Relaxed structures: Fm-3m Co2MnSi(110) on P-6m2 NbN(10-11)

2 cells of Co2MnSi(110) on 4 of NbN(10-11), with [1-10] along [11-2-3]; the film is strained by +4.5% and −1.3% in the plane and −1.8% along its normal. The learned potential PET-MAD placed the film on the substrate, for up to three pairs of terminations. DFT then relaxed up to 6 Å on each side of the interface, with the rest of the substrate held and the rest of the film rigid, and the same atoms of each slab alone.

The interface (24 Co, 12 Mn, 28 N, 28 Nb and 12 Si atoms), relaxed in r2SCAN+rVV10:
104
Lattice="-1.474 3.8433 0 -10.3182 -3.8433 0 0 0 38.4" pbc="T T F"
N -10.318 -0.96 7.358
N -7.37 -0.96 7.358
N -4.422 -0.96 7.358
N -2.948 2.883 7.358
Nb -8.837 -2.438 7.603
Nb -7.363 1.405 7.603
Nb -4.415 1.405 7.603
Nb -1.467 1.405 7.603
N -10.317 -2.997 9.183
N -8.843 0.846 9.183
N -5.895 0.846 9.183
N -2.947 0.846 9.183
Nb -10.316 -0.805 9.479
Nb -7.368 -0.805 9.479
Nb -4.42 -0.805 9.479
Nb -2.946 3.038 9.479
N -8.844 -1.306 11.094
N -5.896 -1.306 11.094
N -4.422 2.537 11.094
N -1.474 2.537 11.094
Nb -10.317 -2.94 11.408
Nb -8.843 0.904 11.408
Nb -5.895 0.904 11.408
Nb -2.947 0.903 11.408
N -10.318 0.394 12.998
N -7.37 0.394 12.998
N -4.422 0.394 12.998
N -1.474 0.394 12.998
Nb -8.844 -1.245 13.316
Nb -5.896 -1.245 13.316
Nb -4.422 2.599 13.316
Nb -1.474 2.599 13.316
N -10.316 -1.752 14.9
N -7.368 -1.746 14.909
N -5.898 2.104 14.907
N -2.95 2.097 14.901
Nb -10.313 0.448 15.223
Nb -7.367 0.46 15.232
Nb -4.426 0.462 15.224
Nb -1.478 0.451 15.217
N -8.829 -0.04 16.817
N -5.899 -0.007 16.82
N -2.948 -0.032 16.811
N -1.476 3.795 16.79
Nb -10.316 -1.712 17.127
Nb -2.955 2.158 17.142
Nb -7.364 -1.691 17.156
Nb -5.893 2.19 17.159
N -8.84 -2.2 18.592
N -4.422 1.704 18.612
N -1.467 1.664 18.579
N -5.895 -2.093 18.722
Nb -11.726 -0.047 19.071
Nb -8.86 -0.037 19.099
Nb -5.96 0.09 19.073
Nb -2.938 0.064 19.119
Mn -5.742 -1.765 21.115
Co -10.375 -0.995 21.296
Co -5.038 0.711 21.336
Co -7.739 -0.275 21.351
Co -2.686 1.844 21.416
Si -8.356 -2.54 21.476
Mn -0.73 0.41 21.459
Si -3.143 -0.651 21.625
Co -7.006 -2.106 23.328
Mn -9.059 -0.653 23.341
Si -6.466 0.292 23.314
Co -9.627 -3.044 23.37
Co -4.495 -1.167 23.355
Mn -3.913 1.273 23.406
Si -1.328 2.266 23.355
Co -1.887 -0.149 23.46
Si -8.315 -2.569 25.313
Mn -5.76 -1.622 25.331
Co -10.362 -1.124 25.324
Si -3.193 -0.659 25.347
Co -7.764 -0.174 25.312
Co -5.223 0.778 25.334
Co -2.596 1.76 25.349
Mn -0.575 0.322 25.359
Co -9.618 -3.052 27.296
Co -7.039 -2.091 27.296
Co -4.459 -1.13 27.296
Mn -9.066 -0.65 27.296
Co -1.88 -0.17 27.296
Si -6.486 0.311 27.296
Mn -3.906 1.272 27.296
Si -1.327 2.232 27.296
Si -8.329 -2.572 29.231
Mn -5.749 -1.611 29.231
Co -10.355 -1.13 29.231
Si -3.17 -0.65 29.231
Co -7.776 -0.17 29.231
Mn -0.59 0.311 29.231
Co -5.196 0.791 29.231
Co -2.617 1.752 29.231
Co -9.618 -3.052 31.166
Co -7.039 -2.091 31.166
Co -4.459 -1.13 31.166
Mn -9.066 -0.65 31.166
Co -1.88 -0.17 31.166
Si -6.486 0.311 31.166
Mn -3.906 1.272 31.166
Si -1.327 2.232 31.166

The strained slab of Fm-3m Co2MnSi(110) alone (24 Co, 12 Mn and 12 Si atoms), relaxed in r2SCAN+rVV10:
48
Lattice="-1.474 3.8433 0 -10.3182 -3.8433 0 0 0 23.04" pbc="T T F"
Mn -6.021 -2.024 6.537
Mn -0.862 -0.103 6.537
Co -10.574 -1.52 6.611
Co -8.101 -0.607 6.611
Co -5.415 0.402 6.611
Co -2.942 1.314 6.611
Si -8.6 -2.985 6.68
Si -3.441 -1.064 6.68
Si -6.758 -0.103 8.522
Si -1.599 1.819 8.522
Co -9.894 -3.471 8.572
Co -7.306 -2.5 8.572
Co -4.735 -1.549 8.572
Mn -9.337 -1.064 8.576
Co -2.147 -0.579 8.572
Mn -4.178 0.858 8.576
Si -8.6 -2.985 10.52
Mn -6.021 -2.024 10.529
Co -10.644 -1.547 10.525
Si -3.441 -1.064 10.52
Co -8.031 -0.58 10.525
Mn -0.862 -0.103 10.529
Co -5.485 0.375 10.525
Co -2.871 1.341 10.525
Co -9.89 -3.466 12.488
Co -7.311 -2.505 12.488
Co -4.731 -1.544 12.488
Mn -9.337 -1.064 12.488
Co -2.151 -0.583 12.488
Si -6.758 -0.103 12.488
Mn -4.178 0.858 12.488
Si -1.599 1.819 12.488
Si -8.6 -2.986 14.423
Mn -6.021 -2.025 14.423
Co -10.627 -1.544 14.423
Si -3.441 -1.064 14.423
Co -8.048 -0.583 14.423
Mn -0.862 -0.103 14.423
Co -5.468 0.377 14.423
Co -2.889 1.338 14.423
Co -9.89 -3.466 16.358
Co -7.311 -2.505 16.358
Co -4.731 -1.544 16.358
Mn -9.337 -1.064 16.358
Co -2.151 -0.583 16.358
Si -6.758 -0.103 16.358
Mn -4.178 0.858 16.358
Si -1.599 1.819 16.358
